Relaxed surfaces of MoIn2O6 (P321)

Miller indices refer to the conventional cell with roughly a = 8.9 Å, c = 4.8 Å. A slab's termination, or an adsorbate's site, needn't be the most stable one. Unless it was free, the lattice is the bulk crystal's, which may come from another functional.

A (11-21) slab (24 In, 12 Mo and 72 O atoms), relaxed in r2SCAN with the first 44 atoms held:
108
Lattice="10.1072 0 0 -1.5996 9.9798 0 0 0 27.3767" pbc="T T F"
Mo 7.361 0.73 11.342
O 3.924 6.074 11.314
Mo -0.453 7.373 11.33
O 2.643 2.148 11.501
O -0.767 5.485 11.507
O 5.184 8.906 11.637
In 7.523 4.393 11.748
In 3.147 8.123 11.748
O 1.296 6.992 12.016
In 0.844 0.99 12.145
O 5.376 3.882 12.101
O 8.971 0.201 12.25
In 4.585 1.942 12.283
In 1.192 4.835 12.283
In 6.888 8.079 12.709
O 6.399 6.035 12.764
O 2.422 9.848 12.776
O 0.269 2.961 12.893
O 6.584 1.338 12.992
Mo 4.605 5.402 12.97
O -1.106 7.734 13.096
O 2.983 4.452 13.318
O 4.005 7.122 13.552
O 7.973 3.882 13.825
O 1.635 0.383 14.032
O 0.28 5.178 14.261
O 3.909 1.94 14.351
Mo 3.45 0.095 14.597
Mo -0.444 3.431 14.609
O 6.226 8.775 14.581
O 4.946 4.849 14.768
O 1.536 8.186 14.774
O 9.086 1.627 14.905
In 7.049 0.844 15.015
In -0.282 7.094 15.015
O 3.599 9.693 15.283
In 3.147 3.691 15.412
O 7.679 6.584 15.369
O 1.166 2.902 15.517
In 6.888 4.643 15.55
In 3.495 7.536 15.55
In 0.683 0.801 15.977
O 6.325 2.569 16.043
O 8.701 8.736 16.032
O 6.387 4.615 6.799
O 1.669 8.342 7.359
O 3.998 9.767 7.674
O 7.792 6.604 7.933
O 7.321 2.594 8.107
O 1.643 3.327 8.116
Mo 7.477 4.851 8.081
O 9.263 4.279 8.161
O 2.837 6.206 8.236
Mo 3.236 8.23 8.224
O 8.38 9.73 8.184
In 5.53 1.707 8.637
O 4.993 7.395 8.635
In 0.933 5.359 8.679
O 2.996 1.014 8.815
In 9.06 1.74 8.79
In 0.196 9.226 8.753
In 6.958 8.284 8.923
O 4.178 3.262 9.219
In 4.395 5.355 9.408
O 0.076 7.15 9.438
O 7.791 0.178 9.563
Mo 2.314 2.559 9.573
O 6.56 4.882 9.691
O 2.638 8.658 9.809
O 0.617 1.797 10.03
O 1.857 4.424 10.331
O 5.59 1.122 10.612
O 7.803 7.603 10.757
O 8.034 2.432 10.907
O -0.084 9.196 10.96
O 8.894 4.065 16.213
O 2.624 5.689 16.199
Mo 6.899 8.089 16.242
O 2.746 0.413 16.353
O 5.301 7.139 16.553
O 6.281 9.828 16.825
O 0.198 6.558 17.079
O 3.983 2.906 17.162
O 6.203 4.629 17.573
O 2.631 7.96 17.576
O 0.114 1.713 17.874
Mo 5.887 2.665 17.983
Mo 1.898 6.217 18.019
O 7.246 7.71 18.039
In 1.941 9.837 18.244
O 5.533 0.749 18.297
In 9.241 3.922 18.3
O 1.201 4.33 18.321
O 7.587 2.538 18.554
In 5.472 6.228 18.614
O 3.431 5.455 18.82
In -0.926 7.255 18.818
In 5.659 9.544 18.839
In 2.948 3.336 18.922
O -0.161 9.189 19.003
O 2.568 1.347 19.315
O 8.429 5.463 19.338
Mo 0.509 0.884 19.432
O 5.054 3.214 19.465
O 1.148 6.844 19.48
O 4.962 7.858 19.658
O 9.063 0.046 19.787
O 0.515 2.099 20.629

A (10-10) slab (12 In, 6 Mo and 36 O atoms), relaxed in r2SCAN:
54
Lattice="4.8243 0 0 0 8.8816 0 0 0 30.5565" pbc="T T F"
O 3.831 0.104 7.057
O 1.429 7.8 7.582
O 1.819 1.737 8.073
Mo 2.644 0.117 8.24
In 0.372 6.98 9.094
O 3.274 7.394 9.383
In 2.645 2.899 9.593
O 3.848 4.546 9.746
O 3.612 1.097 9.763
O 1.211 5.595 10.434
O 1.143 8.458 10.415
O 1.042 2.896 10.857
Mo 4.809 4.433 11.363
In 2.467 7.144 11.368
In 0.05 1.013 11.454
O 3.673 2.981 11.943
O 3.801 5.753 12.251
O 3.53 8.623 12.498
O 1.014 4.556 12.987
O 1.327 1.266 13.184
O 1.365 7.435 13.294
In 2.39 3.089 13.618
Mo 2.426 8.821 14.052
In 0.012 6.051 14.287
O 3.504 1.447 14.589
O 3.457 4.483 14.905
O 3.531 7.591 15.01
O 1.293 3.151 15.547
O 1.367 0.042 15.652
O 1.32 5.888 15.967
In 4.812 1.611 16.269
Mo 2.398 4.38 16.505
In 2.434 7.529 16.939
O 3.459 2.994 17.262
O 3.497 5.707 17.373
O 3.81 0.116 17.57
O 1.295 4.182 18.058
O 1.023 1.313 18.305
O 1.151 7.421 18.613
In 4.775 5.453 19.103
In 2.357 2.703 19.188
Mo 0.015 8.873 19.193
O 3.782 7.337 19.699
O 3.613 1.155 20.123
O 3.681 4.017 20.141
O 0.976 0.105 20.81
O 1.213 5.538 20.794
In 2.18 7.34 20.964
O 1.55 2.953 21.173
In 4.453 2.539 21.462
Mo 2.18 4.558 22.317
O 3.006 6.177 22.483
O 3.396 3.36 22.975
O 0.993 4.545 23.499

A (10-11) slab (18 In, 9 Mo and 54 O atoms), relaxed in r2SCAN with the first 32 atoms held:
81
Lattice="8.8816 0 0 4.4408 9.0794 0 0 0 26.9026" pbc="T T F"
O 5.841 5.97 11.315
O 5.841 1.72 11.439
O 3.107 1.819 11.377
In 6.308 3.845 11.377
O 3.107 5.871 11.377
O 8.687 5.89 11.678
In 7.222 7.562 11.893
In 1.287 1.957 12.561
O 5.682 8.833 12.649
Mo 4.441 1.678 12.747
O 8.814 8.843 12.666
O 4.674 3.584 12.835
O 10.34 4.034 12.842
O 11.848 8.491 12.864
O 7.617 3.749 13.02
In 3.32 5.127 13.42
Mo 8.882 5.127 13.42
O 7.617 6.504 13.821
O 2.966 1.762 13.977
O 10.34 6.219 13.999
O 4.674 6.669 14.006
Mo 4.441 8.576 14.094
O 5.682 1.42 14.192
O 8.814 1.41 14.175
In 10.169 8.297 14.28
In 7.222 2.691 14.948
O 8.687 4.364 15.163
O 5.841 8.533 15.402
O 5.841 4.284 15.526
O 3.107 4.382 15.464
In 6.308 6.408 15.464
O 11.989 8.435 15.464
O 7.818 8.386 7.378
O 8.49 3.609 7.572
O 8.415 0.993 8.345
In 7.326 5.267 8.313
O 5.742 6.557 8.41
O 1.847 1.639 8.493
In 5.716 8.695 8.492
O 8.946 6.48 8.635
O 4.796 1.167 8.775
O 3.109 5.866 8.797
Mo 8.788 8.522 8.848
Mo 8.989 2.587 8.978
In 3.4 2.68 9.48
O 10.403 3.733 9.679
O 7.626 3.829 9.787
O 4.828 4.173 9.76
O 10.351 8.068 9.908
Mo 4.357 6.114 10.005
O 7.402 8.487 10.005
O 4.434 7.985 10.087
In 10.174 5.797 10.167
O 8.793 1.779 10.822
In 7.318 0.235 10.922
O 8.756 8.489 15.828
In 2.824 0.99 16.048
In 10.123 4.444 16.717
O 4.348 2.304 16.793
O 7.59 1.913 16.872
O 1.345 2.277 16.932
Mo 4.363 4.253 16.901
O 10.392 6.537 16.95
O 4.769 6.161 16.999
O 7.669 6.304 17.055
In 12.164 7.633 17.365
Mo 8.944 7.636 17.702
O 3.017 4.47 18.019
O 7.678 9.011 18.047
In 5.903 1.741 18.066
O 4.554 9.012 18.138
O 10.43 8.747 18.183
O 5.679 3.861 18.324
Mo 8.961 2.001 18.439
O 8.848 3.934 18.434
In 7.163 5.235 18.863
O 8.788 6.805 19.237
In 6.127 8.467 19.364
O 7.499 1.907 19.47
O 1.301 1.484 19.648
O 6.087 6.586 19.955

A (01-11) slab (18 In, 9 Mo and 54 O atoms), relaxed in r2SCAN with the first 31 atoms held:
81
Lattice="8.8816 0 0 -4.4408 9.0794 0 0 0 26.7245" pbc="T T F"
O -2.966 7.093 11.033
O 1.265 2.324 11.147
In 1.66 0.128 11.261
O 4.208 2.419 11.377
In 2.574 3.845 11.776
O 4.208 5.271 12.176
In 1.66 7.562 12.292
O 1.265 5.366 12.405
O 5.915 0.597 12.52
O -1.459 5.081 12.584
O 3.199 0.255 12.734
O 0.067 0.266 12.75
In 7.595 1.957 12.961
Mo 4.441 1.668 13.131
O 5.774 2.963 13.601
O 3.04 2.864 13.662
O 0.194 3.225 13.748
Mo 0 5.127 13.82
In 5.562 5.127 13.82
O 0.194 7.028 13.892
O -3.107 7.29 14.039
O 3.04 7.389 13.977
Mo 4.441 8.585 14.509
In -1.287 8.297 14.679
O 4.508 0.908 14.89
O 7.64 0.919 14.906
O 1.475 0.577 15.12
O -1.459 5.172 15.056
O 1.265 4.887 15.234
In 1.66 2.691 15.348
O 4.208 4.983 15.464
O -0.681 9.005 7.311
In 2.884 1.716 8.122
O 4.384 2.99 8.109
O 1.291 3.026 8.16
O 1.56 7.114 8.16
O 7.495 2.535 8.444
In 1.603 5.104 8.54
O -0.971 6.603 8.561
O 4.372 6.762 8.743
Mo -0.127 8.143 8.777
In 3.078 8.409 9.081
O 5.766 0.381 9.229
O 0.26 0.668 9.455
O 3.023 0.255 9.649
Mo -0.101 2.538 9.621
In 5.574 2.547 9.673
O 0.155 4.426 9.905
O 3.063 4.8 9.949
O 5.874 4.734 10
Mo 4.549 5.976 10.354
In -1.207 5.843 10.637
O 0.154 7.447 10.719
O 7.401 2.47 10.933
O 3.227 7.451 10.929
In 2.553 6.442 15.848
O 4.238 7.847 16.295
In 6.023 0.931 16.351
O 5.97 3.107 16.731
O -1.309 7.67 16.688
O 1.289 7.902 16.72
O 3.156 2.798 16.792
O 0.085 2.922 16.973
In -1.343 4.606 16.987
Mo 4.48 4.189 17.238
O 3.099 5.52 17.705
O 5.776 5.545 17.741
In -3.116 7.687 17.698
O 7.503 0.786 17.923
O 0.075 5.668 17.909
O 4.625 0.535 18.247
Mo 0.075 7.698 18.271
Mo -0.166 1.917 18.483
O 1.236 0.587 18.626
In 3.066 1.793 18.698
O 4.296 3.552 18.918
In 1.651 5.005 19.055
O -1.453 7.656 19.178
O 1.558 3.016 19.421
O 1.251 7.084 19.496
O -1.031 2.849 19.615
